Relaxed point defects in Ga2S3 (Cmc21)

Each is one defect in a periodic cell, named by the atoms that it adds and removes. Nearby atoms may have rearranged, and its site needn't be the most stable one. Unless it was free, the lattice is the bulk crystal's, which may come from another functional.

P in place of one S atom (Ga24PS35, charge -1), relaxed in r2SCAN:
60
Lattice="-11.1912 0 0 -5.5956 9.7542 0 0 0 -12.1803" pbc="T T T"
Ga -9.405 2.165 -12.163
Ga -1.811 2.18 -12.158
Ga -3.813 5.418 -12.153
Ga -12.977 8.681 -12.161
Ga -9.415 8.673 -12.159
Ga -7.398 5.435 -12.15
S -5.59 2.08 -9.964
S -5.576 8.527 -10.017
S -9.297 2.137 -9.853
S -11.187 5.325 -9.938
S -1.904 2.147 -9.849
S -7.507 5.409 -9.836
S -3.696 5.388 -9.838
S -9.298 8.648 -9.84
S -13.07 8.657 -9.844
Ga -7.369 1.1 -9.098
Ga -3.818 1.091 -9.093
Ga -12.96 4.332 -9.082
Ga -9.419 4.322 -9.08
Ga -14.985 7.585 -9.121
Ga -7.363 7.604 -9.113
P -11.23 0.983 -7.059
S -5.618 4.435 -6.891
S -7.434 1.122 -6.794
S -3.78 1.131 -6.788
S -13.099 4.347 -6.788
S -9.299 4.315 -6.792
S -14.889 7.605 -6.811
S -11.19 7.613 -6.847
S -7.457 7.651 -6.799
Ga -9.528 2.035 -6.137
Ga -1.709 2.075 -6.127
Ga -7.42 5.435 -6.096
Ga -3.813 5.405 -6.087
Ga -12.966 8.686 -6.097
Ga -9.414 8.692 -6.101
S -5.588 2.123 -3.822
S -9.31 2.155 -3.757
S -1.894 2.175 -3.754
S -11.18 5.377 -3.806
S -7.481 5.429 -3.766
S -3.718 5.409 -3.758
S -5.579 8.624 -3.826
S -13.07 8.676 -3.764
S -9.304 8.668 -3.766
Ga -7.394 1.122 -3.046
Ga -3.792 1.112 -3.039
Ga -12.975 4.349 -3.041
Ga -9.391 4.332 -3.046
Ga -14.983 7.6 -3.041
Ga -7.374 7.615 -3.04
S -11.208 1.172 -0.781
S -5.61 4.425 -0.779
S -11.197 7.655 -0.783
S -7.478 1.112 -0.72
S -3.721 1.103 -0.715
S -13.086 4.373 -0.713
S -9.296 4.357 -0.717
S -14.886 7.607 -0.717
S -7.489 7.626 -0.715

P in place of one S atom (Ga24PS35, charge +1), loosely relaxed in r2SCAN:
60
Lattice="-11.1912 0 0 -5.5956 9.7542 0 0 0 -12.1803" pbc="T T T"
Ga -7.531 5.344 -12.086
P -9.263 1.633 -9.995
S -8.841 8.846 -9.976
S -5.479 2.266 -9.853
S -1.867 2.396 -9.853
S -12.589 8.587 -9.888
S -7.824 5.306 -9.78
S -3.784 5.753 -9.849
S -16.061 9.674 -9.754
S -11.07 5.349 -9.729
Ga -7.153 1.032 -9.168
Ga -14.659 7.965 -9.166
Ga -3.731 1.177 -9.092
Ga -9.486 3.813 -9.051
Ga -13.138 4.57 -9.069
Ga -9.412 6.916 -8.801
S -7.778 7.392 -7.119
S -11.257 1.138 -6.862
S -5.614 4.403 -6.894
S -14.875 7.659 -6.866
S -11.066 7.654 -6.851
S -7.417 1.065 -6.826
S -3.678 1.126 -6.778
S -9.332 4.162 -6.764
S -13.114 4.453 -6.778
Ga -7.435 5.341 -6.089
Ga -3.879 5.454 -6.064
Ga -12.97 8.654 -6.116
Ga -9.406 1.996 -6.031
Ga -1.782 2.241 -6.04
Ga -9.272 8.711 -5.993
S -5.522 2.114 -3.907
S -11.152 5.337 -3.871
S -5.592 8.544 -3.93
S -7.489 5.354 -3.773
S -13.003 8.611 -3.806
S -9.275 2.039 -3.735
S -1.842 2.211 -3.734
S -3.728 5.419 -3.74
S -9.237 8.663 -3.719
Ga -7.275 1.065 -3.101
Ga -9.401 4.27 -3.057
Ga -14.969 7.626 -3.067
Ga -3.755 1.135 -3.032
Ga -12.963 4.414 -3.026
Ga -7.323 7.535 -3
S -11.336 1.105 -0.878
S -7.426 1.058 -0.792
S -11.087 7.561 -0.795
S -3.744 1.146 -0.718
S -9.377 4.221 -0.745
S -13.121 4.449 -0.697
S -5.671 4.383 -0.652
S -7.437 7.546 -0.686
S -14.876 7.688 -0.732
Ga -9.449 1.99 -0.141
Ga -12.863 8.629 -0.059
Ga -9.353 8.693 -0.05
Ga -1.825 2.243 -0.012
Ga -3.889 5.501 -0.006

P in place of one S atom (Ga24PS35, atomic moments summing to 0.5 μB), loosely relaxed in r2SCAN:
60
Lattice="-11.1912 0 0 -5.5956 9.7542 0 0 0 -12.1803" pbc="T T T"
Ga -9.524 2.089 -12.157
Ga -7.43 5.389 -12.161
Ga -12.986 8.662 -12.155
S -5.625 2.069 -9.929
S -1.908 2.18 -9.89
S -11.207 5.442 -9.898
S -3.751 5.384 -9.856
S -5.563 8.612 -9.923
S -9.297 8.652 -9.862
P -9.276 2.176 -9.818
S -7.504 5.403 -9.842
S -13.029 8.587 -9.833
Ga -12.985 4.382 -9.157
Ga -7.385 1.02 -9.066
Ga -3.815 1.088 -9.139
Ga -9.454 4.381 -9.064
Ga -14.972 7.579 -9.124
Ga -7.366 7.6 -9.134
S -11.086 1.257 -7.021
S -5.594 4.401 -6.88
S -11.175 7.659 -6.883
S -3.65 1.103 -6.824
S -13.062 4.38 -6.827
S -14.886 7.603 -6.797
S -7.435 7.64 -6.807
S -7.398 1.101 -6.745
S -9.282 4.398 -6.737
Ga -9.312 2.195 -6.055
Ga -1.733 2.188 -6.136
Ga -7.354 5.448 -6.061
Ga -3.807 5.406 -6.077
Ga -12.962 8.654 -6.05
Ga -9.38 8.66 -6.091
S -5.57 8.601 -3.855
S -5.594 2.098 -3.832
S -1.864 2.151 -3.812
S -11.164 5.35 -3.838
S -3.707 5.388 -3.758
S -9.289 8.636 -3.771
S -9.313 2.124 -3.75
S -7.462 5.405 -3.74
S -13.058 8.641 -3.736
Ga -3.791 1.08 -3.074
Ga -12.959 4.346 -3.051
Ga -7.375 1.084 -3.008
Ga -9.388 4.327 -3.018
Ga -14.983 7.587 -3.028
Ga -7.354 7.598 -3.026
S -11.284 1.137 -0.896
S -5.637 4.381 -0.788
S -11.208 7.651 -0.802
S -7.534 1.097 -0.695
S -3.753 1.096 -0.748
S -9.34 4.316 -0.707
S -13.101 4.36 -0.731
S -14.913 7.599 -0.709
S -7.487 7.597 -0.711
Ga -1.84 2.159 -0.03
Ga -3.849 5.401 -0.004
Ga -9.416 8.658 -0.005
